Relaxed structures from a DFT study of Cl on S's site beside a vacancy of S across the layer in free-standing monolayer 2H-MoS2

They can include metastable forms and reference structures, such as a clean host or a free molecule. Learned potentials proposed many of the starting structures, and made any amorphous part.

A slab (ClMo36S70, charge -1), relaxed in r2SCAN+rVV10:
107
Lattice="19.0338 0 0 -9.5169 16.4837 0 0 0 19" pbc="T T F"
S 6.315 1.835 7.846
S 9.515 1.826 7.821
S 12.715 1.82 7.837
S 14.314 4.549 7.836
S 7.927 4.575 7.818
S 11.117 4.569 7.809
S -3.142 7.279 7.828
S 3.161 7.294 7.845
S 6.341 7.324 7.817
S 9.522 7.329 7.801
S 12.705 7.317 7.804
S -4.756 10.074 7.808
S -1.584 10.052 7.823
S 1.582 10.052 7.829
S 4.754 10.073 7.819
S 7.93 10.091 7.807
S 11.104 10.093 7.803
S -3.187 12.831 7.823
S -0.007 12.815 7.824
S 3.17 12.82 7.831
S -6.369 12.872 7.827
S 6.348 12.851 7.835
S 9.512 12.873 7.833
S -1.605 15.573 7.831
S 1.585 15.565 7.831
S 15.942 1.786 7.873
S 3.074 1.868 7.927
S -1.513 4.413 7.933
S 1.571 4.463 7.932
S 4.744 4.569 7.863
S 0.009 7.264 7.862
S -4.802 15.604 7.862
S 4.767 15.574 7.863
S -8.031 15.72 7.929
S 7.933 15.668 7.872
Mo 6.336 0.003 9.4
Mo 7.933 2.747 9.379
Mo 11.109 2.743 9.372
Mo 14.29 2.73 9.41
Mo 4.761 2.754 9.438
Mo -3.152 5.457 9.407
Mo 3.181 5.489 9.437
Mo 6.354 5.499 9.385
Mo 9.527 5.496 9.36
Mo 12.703 5.486 9.365
Mo -4.746 8.231 9.361
Mo -1.579 8.221 9.387
Mo 1.585 8.228 9.399
Mo 4.76 8.242 9.378
Mo 11.111 8.247 9.351
Mo 7.937 8.251 9.359
Mo -6.348 11.006 9.36
Mo -3.175 10.986 9.367
Mo -0.004 10.98 9.378
Mo 3.167 10.983 9.379
Mo 6.345 10.998 9.37
Mo 9.516 11.008 9.363
Mo -1.594 13.735 9.378
Mo 1.578 13.73 9.383
Mo 4.749 13.733 9.398
Mo -7.952 13.777 9.404
Mo -4.77 13.752 9.387
Mo 7.926 13.762 9.407
Mo -0.006 16.48 9.38
Mo 3.165 16.476 9.399
Mo 3.165 0.046 9.457
Mo 18.893 0.111 9.5
Mo 17.455 2.572 9.51
Mo 0.033 5.458 9.455
Mo 6.327 16.476 9.46
Mo 1.607 2.744 9.595
S 9.521 1.833 10.93
S 12.676 1.832 10.946
S 7.951 4.586 10.927
S 11.11 4.582 10.918
S 14.274 4.578 10.941
S -3.172 7.312 10.934
S 6.361 7.34 10.926
S 9.529 7.334 10.908
S 12.694 7.327 10.909
S -4.764 10.071 10.912
S -1.594 10.067 10.928
S 1.582 10.071 10.938
S 4.763 10.076 10.928
S 7.938 10.08 10.916
S 11.106 10.079 10.908
S -6.357 12.83 10.933
S -3.18 12.814 10.929
S -0.011 12.812 10.933
S 3.158 12.807 10.941
S 6.342 12.812 10.943
S 9.516 12.824 10.938
S -1.588 15.562 10.94
S 1.568 15.56 10.942
S 3.236 1.838 11.049
S 6.371 1.835 10.958
S 15.82 1.825 11.034
S -1.589 4.531 10.984
S 1.623 4.621 11.044
S 4.793 4.598 10.973
S -0.001 7.325 10.967
S 3.189 7.344 10.957
S 4.718 15.544 10.981
S 7.911 15.543 11.027
S -7.976 15.594 10.98
S -4.755 15.563 10.97
Cl 0.021 1.848 11.199

A slab (ClMo36S70, charge -1, net moment 2 μB), relaxed in HSE06:
107
Lattice="18.902 0 0 -9.451 16.3696 0 0 0 19" pbc="T T F"
S 9.451 1.818 7.834
S 7.866 4.543 7.832
S 11.036 4.543 7.832
S 6.292 7.269 7.832
S 9.451 7.276 7.824
S 12.61 7.269 7.832
S -4.725 10.004 7.834
S -1.574 9.992 7.84
S 1.574 9.993 7.84
S 4.725 10.004 7.834
S 7.877 10.015 7.832
S 11.025 10.015 7.832
S -3.159 12.738 7.84
S 0 12.732 7.834
S 3.16 12.739 7.84
S -1.585 15.464 7.84
S 1.586 15.464 7.84
S 3.044 1.827 7.932
S 6.267 1.819 7.855
S 12.635 1.819 7.855
S 15.858 1.828 7.933
S -1.53 4.45 7.932
S 1.529 4.449 7.932
S 4.696 4.53 7.867
S 14.206 4.53 7.868
S -3.134 7.246 7.855
S 0 7.238 7.875
S 3.134 7.246 7.854
S -6.318 12.761 7.855
S 6.318 12.761 7.855
S 9.451 12.767 7.869
S -7.937 15.549 7.933
S -4.757 15.478 7.875
S 4.758 15.479 7.877
S 7.937 15.549 7.934
Mo 6.298 -0.001 9.4
Mo 9.451 -0.001 9.381
Mo 12.604 0 9.401
Mo 4.713 2.725 9.43
Mo 7.872 2.726 9.382
Mo 11.03 2.726 9.382
Mo 14.189 2.725 9.431
Mo -3.141 5.447 9.431
Mo 3.141 5.447 9.43
Mo 6.296 5.454 9.386
Mo 9.451 5.455 9.372
Mo 12.605 5.454 9.387
Mo -4.722 8.182 9.382
Mo -1.573 8.182 9.4
Mo 1.574 8.182 9.4
Mo 4.722 8.182 9.382
Mo 7.875 8.186 9.372
Mo 11.027 8.186 9.372
Mo -6.301 10.918 9.382
Mo -3.149 10.913 9.381
Mo 0 10.912 9.382
Mo 3.15 10.913 9.381
Mo 6.301 10.918 9.382
Mo 9.451 10.918 9.387
Mo -4.726 13.644 9.4
Mo -1.575 13.641 9.382
Mo 1.576 13.641 9.382
Mo 4.727 13.644 9.401
Mo -7.879 13.655 9.431
Mo 7.879 13.655 9.431
Mo 3.141 0.006 9.46
Mo 15.762 0.007 9.461
Mo 0 5.444 9.46
Mo 0.001 0.02 9.562
Mo -1.559 2.719 9.562
Mo 1.558 2.717 9.56
S 6.315 1.819 10.947
S 9.451 1.819 10.925
S 12.587 1.819 10.948
S 7.88 4.548 10.924
S 11.022 4.548 10.925
S -3.157 7.288 10.947
S 3.157 7.287 10.947
S 6.303 7.279 10.924
S 9.451 7.276 10.916
S 12.598 7.279 10.924
S -4.726 10.003 10.925
S -1.576 10.011 10.933
S 1.576 10.011 10.933
S 4.726 10.003 10.925
S 7.875 10 10.925
S 11.028 10 10.924
S -6.293 12.72 10.948
S -3.144 12.727 10.933
S 0 12.732 10.928
S 3.144 12.727 10.933
S 6.293 12.72 10.948
S -1.568 15.457 10.933
S 1.568 15.457 10.933
S 3.189 1.813 11.029
S 15.713 1.813 11.031
S -1.589 4.584 11.03
S 1.589 4.582 11.028
S 4.738 4.555 10.956
S 14.163 4.555 10.957
S 0 7.298 10.965
S 9.451 12.718 10.957
S -7.85 15.43 11.03
S -4.705 15.449 10.965
S 4.706 15.449 10.966
S 7.852 15.431 11.03
Cl 0 1.82 11.176

A slab (ClMo36S70, charge -1), relaxed in HSE06:
107
Lattice="18.902 0 0 -9.451 16.3696 0 0 0 19" pbc="T T F"
S 9.449 1.814 7.831
S 12.628 1.807 7.847
S 7.871 4.544 7.828
S 11.039 4.538 7.818
S 14.215 4.519 7.844
S -3.122 7.229 7.837
S 6.296 7.273 7.828
S 9.455 7.278 7.81
S 12.616 7.267 7.812
S -4.724 10.005 7.818
S -1.573 9.983 7.832
S 1.571 9.982 7.839
S 4.721 10.004 7.83
S 7.875 10.021 7.816
S 11.026 10.023 7.812
S -3.165 12.743 7.833
S -0.006 12.727 7.834
S 3.149 12.732 7.841
S -6.325 12.782 7.837
S 6.305 12.763 7.845
S 9.447 12.783 7.842
S -1.594 15.466 7.84
S 1.575 15.458 7.842
S 6.27 1.823 7.858
S 15.833 1.771 7.885
S 3.054 1.857 7.941
S -1.504 4.384 7.946
S 1.562 4.432 7.947
S 4.71 4.537 7.875
S 0.01 7.214 7.872
S 3.139 7.244 7.857
S -4.769 15.497 7.874
S 4.736 15.467 7.876
S -7.974 15.61 7.944
S 7.877 15.563 7.885
Mo 6.293 0.004 9.403
Mo 4.729 2.736 9.442
Mo 7.879 2.729 9.381
Mo 11.032 2.725 9.373
Mo 14.191 2.713 9.411
Mo 12.613 5.448 9.366
Mo 15.77 5.42 9.409
Mo 3.159 5.452 9.441
Mo 6.311 5.462 9.388
Mo 9.46 5.458 9.361
Mo -4.715 8.175 9.362
Mo -1.569 8.165 9.388
Mo 1.575 8.172 9.401
Mo 4.727 8.186 9.38
Mo 7.882 8.194 9.36
Mo 11.034 8.19 9.352
Mo -6.304 10.929 9.361
Mo -3.153 10.91 9.368
Mo -0.004 10.904 9.379
Mo 3.145 10.908 9.381
Mo 6.301 10.922 9.372
Mo 9.45 10.931 9.364
Mo -1.583 13.64 9.38
Mo 1.567 13.635 9.385
Mo 4.716 13.639 9.401
Mo -7.897 13.679 9.407
Mo -4.737 13.656 9.389
Mo 7.872 13.667 9.408
Mo -0.006 16.367 9.382
Mo 3.142 16.363 9.402
Mo 3.143 0.044 9.462
Mo 18.763 0.107 9.509
Mo 17.333 2.555 9.517
Mo 0.03 5.421 9.458
Mo 6.282 16.362 9.467
Mo 1.598 2.726 9.605
S 9.456 1.821 10.923
S 12.588 1.821 10.938
S 14.173 4.548 10.934
S 7.896 4.555 10.921
S 11.033 4.551 10.911
S -3.152 7.263 10.927
S 6.317 7.29 10.92
S 9.463 7.283 10.901
S 12.605 7.277 10.902
S -4.732 10.001 10.905
S -1.584 9.998 10.921
S 1.57 10.003 10.932
S 4.73 10.007 10.922
S 7.883 10.01 10.909
S 11.028 10.009 10.901
S -6.313 12.739 10.927
S -3.158 12.725 10.922
S -0.011 12.724 10.926
S 3.136 12.719 10.935
S 6.299 12.723 10.936
S 9.45 12.733 10.932
S -1.576 15.454 10.934
S 1.557 15.452 10.936
S 3.22 1.821 11.048
S 6.329 1.822 10.953
S 15.708 1.815 11.03
S -1.58 4.503 10.98
S 1.61 4.597 11.042
S 4.761 4.567 10.968
S -0.002 7.277 10.961
S 3.167 7.295 10.951
S 4.683 15.436 10.977
S 7.857 15.433 11.024
S -7.917 15.483 10.978
S -4.719 15.454 10.964
Cl 0.018 1.833 11.19

A slab (ClMo36S70, charge -1), relaxed in HSE06:
107
Lattice="18.902 0 0 -9.451 16.3696 0 0 0 19" pbc="T T F"
S 9.452 1.817 7.837
S 7.863 4.542 7.834
S 11.032 4.544 7.836
S 6.288 7.269 7.834
S 9.447 7.278 7.826
S 12.606 7.271 7.836
S -4.723 10.003 7.837
S -1.572 9.989 7.845
S 1.574 9.988 7.845
S 4.724 10.004 7.838
S 7.875 10.018 7.834
S 11.024 10.017 7.833
S -3.154 12.735 7.843
S 0.004 12.729 7.84
S 3.162 12.74 7.845
S -1.58 15.461 7.844
S 1.588 15.464 7.845
S 3.062 1.81 7.92
S 6.273 1.815 7.856
S 12.632 1.821 7.86
S 15.853 1.841 7.938
S -1.544 4.447 7.939
S 1.515 4.429 7.948
S 4.691 4.526 7.868
S 14.198 4.534 7.876
S -3.136 7.247 7.86
S -0.006 7.23 7.883
S 3.128 7.238 7.86
S -6.312 12.758 7.856
S 6.322 12.77 7.859
S 9.451 12.772 7.868
S -7.913 15.542 7.92
S -4.748 15.473 7.878
S 4.761 15.487 7.883
S 7.946 15.571 7.946
Mo 12.604 0.002 9.407
Mo 4.716 2.719 9.429
Mo 7.872 2.726 9.384
Mo 11.027 2.728 9.386
Mo 14.181 2.73 9.439
Mo 3.135 5.434 9.433
Mo 6.292 5.452 9.388
Mo 9.446 5.457 9.375
Mo 12.598 5.458 9.392
Mo 15.753 5.451 9.439
Mo -4.725 8.184 9.386
Mo -1.575 8.181 9.407
Mo 1.57 8.175 9.405
Mo 4.718 8.179 9.385
Mo 7.871 8.188 9.374
Mo 11.023 8.189 9.374
Mo -6.301 10.918 9.384
Mo -3.148 10.912 9.385
Mo 0.001 10.91 9.388
Mo 3.15 10.913 9.385
Mo 6.302 10.922 9.385
Mo 9.451 10.923 9.387
Mo -4.722 13.64 9.403
Mo -1.572 13.639 9.387
Mo 1.578 13.641 9.388
Mo -7.873 13.655 9.429
Mo 4.73 13.65 9.405
Mo 7.887 13.666 9.432
Mo -3.147 16.367 9.404
Mo 0.002 16.368 9.386
Mo 3.149 0.001 9.463
Mo 15.756 0.028 9.467
Mo -0.023 5.438 9.467
Mo 0.051 0.033 9.551
Mo 1.576 2.666 9.553
Mo 17.325 2.728 9.581
S 6.319 1.817 10.95
S 9.45 1.819 10.929
S 7.876 4.548 10.926
S 11.015 4.551 10.929
S 3.153 7.277 10.949
S 6.3 7.277 10.926
S 9.446 7.278 10.918
S 12.593 7.283 10.928
S -4.727 10.004 10.929
S -1.575 10.01 10.939
S 1.577 10.007 10.937
S 4.727 10.003 10.928
S 7.874 10.003 10.925
S 11.025 10.003 10.926
S -6.291 12.718 10.949
S -3.14 12.724 10.938
S 0.003 12.73 10.933
S 3.148 12.728 10.937
S 6.3 12.729 10.949
S -1.564 15.455 10.938
S 1.569 15.457 10.939
S 3.199 1.808 11.036
S 12.581 1.821 10.955
S 15.7 1.822 11.041
S 4.734 4.55 10.957
S -1.604 4.59 11.04
S 1.578 4.558 11.024
S 14.153 4.561 10.964
S -3.163 7.291 10.954
S -0.004 7.292 10.972
S 9.453 12.723 10.956
S -7.844 15.425 11.035
S -4.697 15.444 10.969
S 4.709 15.455 10.972
S 7.868 15.452 11.024
Cl -0.002 1.82 11.174

A slab (ClMo36S70, charge -2, net moment 1 μB), relaxed in r2SCAN+rVV10:
107
Lattice="19.0338 0 0 -9.5169 16.4837 0 0 0 19" pbc="T T F"
S 6.322 1.825 7.846
S 9.516 1.826 7.825
S 12.71 1.823 7.846
S 7.923 4.576 7.822
S 11.112 4.576 7.822
S -3.152 7.287 7.845
S 3.153 7.29 7.845
S 6.337 7.324 7.822
S 9.517 7.334 7.811
S 12.698 7.322 7.822
S -4.757 10.075 7.823
S -1.584 10.05 7.831
S 1.582 10.051 7.831
S 4.756 10.076 7.823
S 7.931 10.098 7.818
S 11.102 10.098 7.818
S -3.177 12.822 7.831
S -0.001 12.811 7.827
S 3.174 12.822 7.831
S -6.358 12.864 7.841
S 6.355 12.864 7.843
S 9.516 12.883 7.849
S -1.593 15.565 7.832
S 1.59 15.564 7.833
S 3.093 1.831 7.904
S 15.937 1.824 7.9
S -1.548 4.436 7.947
S 1.552 4.442 7.943
S 4.734 4.561 7.863
S 14.301 4.559 7.863
S 0 7.266 7.869
S -4.778 15.587 7.867
S 4.774 15.585 7.869
S -7.979 15.694 7.915
S 7.969 15.691 7.911
Mo 4.76 2.739 9.431
Mo 7.932 2.746 9.38
Mo 11.101 2.745 9.38
Mo 14.274 2.737 9.431
Mo 3.167 5.477 9.433
Mo 6.345 5.495 9.385
Mo 9.517 5.499 9.368
Mo 12.69 5.494 9.385
Mo 15.869 5.474 9.432
Mo -4.754 8.238 9.378
Mo -1.581 8.226 9.399
Mo 1.58 8.227 9.399
Mo 4.754 8.239 9.379
Mo 7.931 8.253 9.366
Mo 11.103 8.253 9.366
Mo -6.345 11.004 9.375
Mo -3.169 10.984 9.379
Mo -0.001 10.978 9.382
Mo 3.167 10.984 9.379
Mo 6.344 11.004 9.376
Mo 9.516 11.016 9.377
Mo -4.751 13.742 9.399
Mo -1.584 13.729 9.384
Mo 1.581 13.729 9.384
Mo 4.748 13.741 9.4
Mo -7.935 13.775 9.418
Mo 7.933 13.775 9.418
Mo -3.166 16.475 9.403
Mo -0.001 16.477 9.382
Mo 3.163 16.474 9.404
Mo 3.198 0.028 9.463
Mo 15.832 0.024 9.465
Mo -0.011 0.086 9.519
Mo 0.004 5.458 9.457
Mo 1.635 2.68 9.574
Mo 17.4 2.661 9.57
S 9.516 1.83 10.933
S 7.939 4.583 10.929
S 11.096 4.583 10.929
S 6.351 7.336 10.927
S 9.517 7.336 10.918
S 12.683 7.335 10.926
S -4.762 10.075 10.928
S -1.588 10.069 10.938
S 1.585 10.069 10.939
S 4.761 10.076 10.928
S 7.932 10.085 10.923
S 11.101 10.085 10.922
S -6.345 12.826 10.946
S -3.165 12.809 10.94
S -0.002 12.809 10.937
S 3.161 12.808 10.941
S 6.343 12.825 10.947
S 9.516 12.835 10.949
S -1.575 15.556 10.944
S 1.571 15.556 10.945
S 6.372 1.83 10.956
S 12.661 1.829 10.956
S -1.602 4.582 11.022
S 1.605 4.591 11.026
S 4.78 4.588 10.965
S 14.256 4.586 10.964
S -3.179 7.329 10.953
S 0 7.324 10.97
S 3.18 7.332 10.954
S 4.721 15.55 10.982
S -7.919 15.574 11.014
S -4.726 15.552 10.98
S 7.913 15.569 11.018
S 3.251 1.823 11.054
S 15.782 1.821 11.056
Cl 0.003 1.851 11.189

A slab (ClMo36S70, charge -2, net moment 3 μB), relaxed in r2SCAN+rVV10:
107
Lattice="19.0338 0 0 -9.5169 16.4837 0 0 0 19" pbc="T T F"
S 6.306 1.83 7.843
S 9.518 1.83 7.822
S 12.727 1.831 7.842
S 7.92 4.574 7.818
S 11.114 4.573 7.818
S -3.154 7.293 7.842
S 3.154 7.293 7.841
S 6.333 7.318 7.818
S 9.518 7.325 7.809
S 12.7 7.319 7.818
S -4.756 10.072 7.821
S -1.584 10.06 7.828
S 1.584 10.059 7.828
S 4.758 10.073 7.821
S 7.932 10.087 7.818
S 11.101 10.085 7.818
S -3.183 12.827 7.829
S 0.001 12.819 7.823
S 3.184 12.829 7.829
S -6.363 12.854 7.843
S 6.364 12.853 7.841
S -1.597 15.573 7.829
S 1.598 15.572 7.828
S 3.062 1.837 7.917
S 15.973 1.841 7.917
S -1.538 4.476 7.918
S 1.535 4.47 7.923
S 4.725 4.56 7.855
S 14.309 4.559 7.857
S 0.001 7.28 7.867
S 9.517 12.858 7.854
S -4.794 15.588 7.865
S 4.798 15.589 7.866
S -7.992 15.662 7.918
S 7.998 15.666 7.922
Mo 6.338 -0.001 9.395
Mo 9.518 -0.001 9.375
Mo 12.696 0.001 9.395
Mo 4.739 2.744 9.424
Mo 7.924 2.744 9.374
Mo 11.111 2.745 9.375
Mo 14.293 2.742 9.426
Mo -3.159 5.483 9.426
Mo 3.16 5.482 9.425
Mo 6.338 5.49 9.378
Mo 9.517 5.492 9.363
Mo 12.695 5.491 9.379
Mo -4.752 8.235 9.374
Mo -1.585 8.234 9.395
Mo 1.587 8.233 9.395
Mo 4.751 8.237 9.374
Mo 7.93 8.242 9.363
Mo 11.105 8.242 9.363
Mo -6.345 10.996 9.374
Mo -3.171 10.988 9.375
Mo 0 10.986 9.376
Mo 3.173 10.988 9.375
Mo 6.345 10.997 9.374
Mo 9.517 10.997 9.378
Mo -4.762 13.742 9.395
Mo -1.586 13.736 9.377
Mo 1.588 13.737 9.376
Mo 4.766 13.74 9.395
Mo -7.938 13.755 9.424
Mo 7.936 13.753 9.424
Mo 3.159 0.009 9.458
Mo 15.878 0.014 9.457
Mo -0.004 5.471 9.457
Mo 0.008 0.037 9.551
Mo -1.566 2.733 9.555
Mo 1.561 2.72 9.553
S 6.355 1.832 10.946
S 9.518 1.832 10.923
S 12.677 1.832 10.948
S 7.935 4.58 10.921
S 11.098 4.579 10.922
S -3.179 7.336 10.948
S 3.179 7.335 10.948
S 6.346 7.328 10.921
S 9.518 7.325 10.912
S 12.687 7.329 10.922
S -4.759 10.071 10.923
S -1.587 10.079 10.933
S 1.587 10.078 10.932
S 4.76 10.072 10.923
S 7.93 10.071 10.92
S 11.103 10.069 10.921
S -6.341 12.811 10.946
S -3.168 12.815 10.932
S 0.002 12.819 10.927
S 3.169 12.817 10.932
S 6.34 12.81 10.947
S -1.579 15.566 10.933
S 1.58 15.565 10.933
S 3.205 1.829 11.031
S 15.827 1.83 11.034
S -1.602 4.607 11.033
S 1.599 4.601 11.028
S 4.77 4.585 10.956
S 14.264 4.585 10.957
S 0.001 7.341 10.966
S 9.517 12.807 10.956
S -7.914 15.543 11.029
S 7.918 15.546 11.026
S -4.741 15.557 10.968
S 4.745 15.558 10.966
Cl -0.003 1.833 11.191

A slab (ClMo36S70, charge -2, net moment 1 μB), relaxed in r2SCAN+rVV10:
107
Lattice="19.0338 0 0 -9.5169 16.4837 0 0 0 19" pbc="T T F"
S 6.312 1.818 7.841
S 9.516 1.826 7.822
S 12.718 1.83 7.846
S 4.712 4.55 7.847
S 7.912 4.569 7.815
S 11.106 4.575 7.82
S -3.157 7.301 7.845
S 3.143 7.286 7.836
S 6.326 7.317 7.813
S 9.51 7.328 7.807
S 12.693 7.323 7.82
S -4.754 10.075 7.821
S -1.58 10.058 7.83
S 1.586 10.058 7.827
S 4.756 10.076 7.817
S 7.929 10.091 7.814
S 11.1 10.091 7.815
S -6.348 12.85 7.84
S -3.168 12.82 7.829
S 0.008 12.817 7.825
S 3.187 12.83 7.828
S 6.367 12.868 7.838
S 9.518 12.87 7.849
S -1.584 15.564 7.83
S 1.604 15.571 7.831
S 3.079 1.794 7.889
S 15.963 1.864 7.93
S 1.513 4.435 7.935
S -1.563 4.477 7.926
S 14.294 4.568 7.866
S -0.007 7.278 7.866
S -4.769 15.572 7.864
S 4.799 15.599 7.867
S -7.943 15.655 7.883
S 8.029 15.706 7.944
Mo 12.696 -0.002 9.401
Mo 4.736 2.729 9.416
Mo 7.922 2.741 9.374
Mo 11.1 2.746 9.379
Mo 14.275 2.749 9.436
Mo -3.174 5.494 9.435
Mo 3.148 5.466 9.416
Mo 6.326 5.485 9.373
Mo 9.507 5.494 9.363
Mo 12.682 5.498 9.386
Mo -4.759 8.243 9.378
Mo -1.583 8.239 9.4
Mo 1.578 8.231 9.393
Mo 4.746 8.234 9.37
Mo 7.922 8.245 9.359
Mo 11.097 8.248 9.363
Mo -6.344 10.995 9.374
Mo -3.165 10.986 9.378
Mo 0.004 10.985 9.38
Mo 3.173 10.989 9.374
Mo 6.346 11.003 9.371
Mo 9.516 11.005 9.374
Mo -4.742 13.733 9.399
Mo -1.576 13.73 9.382
Mo 1.593 13.736 9.381
Mo 4.766 13.749 9.395
Mo -7.924 13.758 9.417
Mo 7.946 13.771 9.42
Mo -3.163 16.469 9.399
Mo 0.006 16.478 9.379
Mo 15.864 0.041 9.459
Mo 0.128 0.064 9.533
Mo 1.572 2.624 9.527
Mo -0.035 5.475 9.458
Mo -6.328 16.462 9.462
Mo 17.419 2.769 9.592
S 6.353 1.828 10.945
S 9.511 1.831 10.928
S 4.754 4.575 10.947
S 7.922 4.579 10.92
S 11.086 4.583 10.926
S 3.17 7.32 10.943
S 6.338 7.325 10.917
S 9.506 7.33 10.913
S 12.676 7.337 10.926
S -4.76 10.076 10.928
S -1.582 10.078 10.94
S 1.592 10.074 10.934
S 4.761 10.072 10.921
S 7.927 10.075 10.918
S 11.099 10.077 10.921
S -6.335 12.808 10.946
S -3.154 12.808 10.941
S 0.01 12.815 10.935
S 3.175 12.816 10.935
S 6.351 12.825 10.944
S 9.518 12.82 10.949
S -1.567 15.558 10.941
S 1.585 15.563 10.941
S 3.214 1.811 11.033
S 12.663 1.833 10.956
S 15.798 1.835 11.047
S -1.621 4.635 11.047
S 1.582 4.558 10.999
S 14.245 4.596 10.969
S -3.187 7.348 10.955
S -0.001 7.34 10.972
S -7.887 15.528 11.042
S -4.715 15.541 10.98
S 4.749 15.563 10.973
S 7.954 15.583 10.998
Cl -0.027 1.846 11.193

A slab (ClMo36S70, charge -2, net moment 1 μB), relaxed in HSE06:
107
Lattice="18.902 0 0 -9.451 16.3696 0 0 0 19" pbc="T T F"
S 9.45 1.814 7.832
S 7.858 4.539 7.827
S 11.029 4.545 7.832
S 6.283 7.267 7.827
S 9.444 7.278 7.82
S 12.604 7.273 7.832
S -4.723 10.006 7.832
S -1.57 9.988 7.839
S 1.574 9.988 7.837
S 4.723 10.005 7.83
S 7.874 10.021 7.827
S 11.023 10.021 7.828
S -3.147 12.732 7.838
S 0.007 12.728 7.833
S 3.164 12.74 7.837
S -1.574 15.457 7.838
S 1.591 15.463 7.839
S 3.06 1.785 7.908
S 6.269 1.808 7.853
S 12.629 1.82 7.857
S 15.851 1.852 7.945
S -1.554 4.448 7.943
S 4.681 4.52 7.863
S 14.195 4.536 7.879
S -0.008 7.23 7.878
S 3.122 7.235 7.851
S -3.138 7.251 7.857
S -6.307 12.762 7.853
S 6.322 12.775 7.851
S 9.452 12.781 7.864
S -7.891 15.55 7.906
S -4.733 15.463 7.874
S 4.763 15.489 7.878
S 1.508 4.41 7.952
S 7.965 15.585 7.955
Mo 12.603 0 9.402
Mo 4.71 2.712 9.424
Mo 7.869 2.723 9.378
Mo 11.023 2.727 9.382
Mo 14.172 2.73 9.441
Mo 3.128 5.433 9.426
Mo 6.286 5.449 9.38
Mo -3.154 5.46 9.441
Mo 9.441 5.457 9.368
Mo 12.593 5.461 9.39
Mo -4.727 8.188 9.382
Mo -1.575 8.184 9.403
Mo 1.568 8.177 9.398
Mo 4.713 8.178 9.376
Mo 7.867 8.188 9.365
Mo 11.02 8.192 9.368
Mo -6.3 10.919 9.378
Mo -3.144 10.91 9.38
Mo 0.004 10.909 9.381
Mo 3.15 10.913 9.377
Mo 6.3 10.925 9.376
Mo 9.45 10.927 9.38
Mo -4.709 13.636 9.402
Mo -1.565 13.635 9.382
Mo 1.58 13.64 9.381
Mo -7.869 13.659 9.424
Mo 4.73 13.651 9.398
Mo 7.885 13.67 9.427
Mo -3.139 16.357 9.402
Mo 0.005 16.365 9.38
Mo 15.75 0.035 9.463
Mo 1.577 2.623 9.549
Mo -0.033 5.443 9.464
Mo -6.27 16.347 9.468
Mo 0.1 0.044 9.552
Mo 17.295 2.751 9.602
S 6.314 1.814 10.942
S 9.446 1.817 10.923
S 4.725 4.545 10.947
S 7.869 4.547 10.918
S 11.008 4.551 10.923
S 3.149 7.275 10.942
S 6.295 7.276 10.915
S 9.441 7.28 10.91
S 12.588 7.287 10.923
S -4.727 10.007 10.924
S -1.572 10.01 10.934
S 1.579 10.007 10.929
S 4.726 10.003 10.918
S 7.872 10.006 10.916
S 11.023 10.007 10.919
S -6.289 12.719 10.943
S -3.131 12.719 10.935
S 0.009 12.727 10.927
S 3.15 12.727 10.929
S 6.3 12.732 10.942
S 9.452 12.73 10.948
S -1.555 15.45 10.935
S 1.572 15.454 10.933
S 3.207 1.793 11.038
S 12.572 1.819 10.952
S 15.681 1.816 11.044
S 1.571 4.544 11.008
S -1.61 4.612 11.046
S 14.146 4.564 10.964
S -3.166 7.3 10.952
S -0.003 7.294 10.968
S -7.823 15.418 11.04
S -4.675 15.43 10.978
S 4.71 15.453 10.967
S 7.879 15.464 11.007
Cl -0.02 1.828 11.18
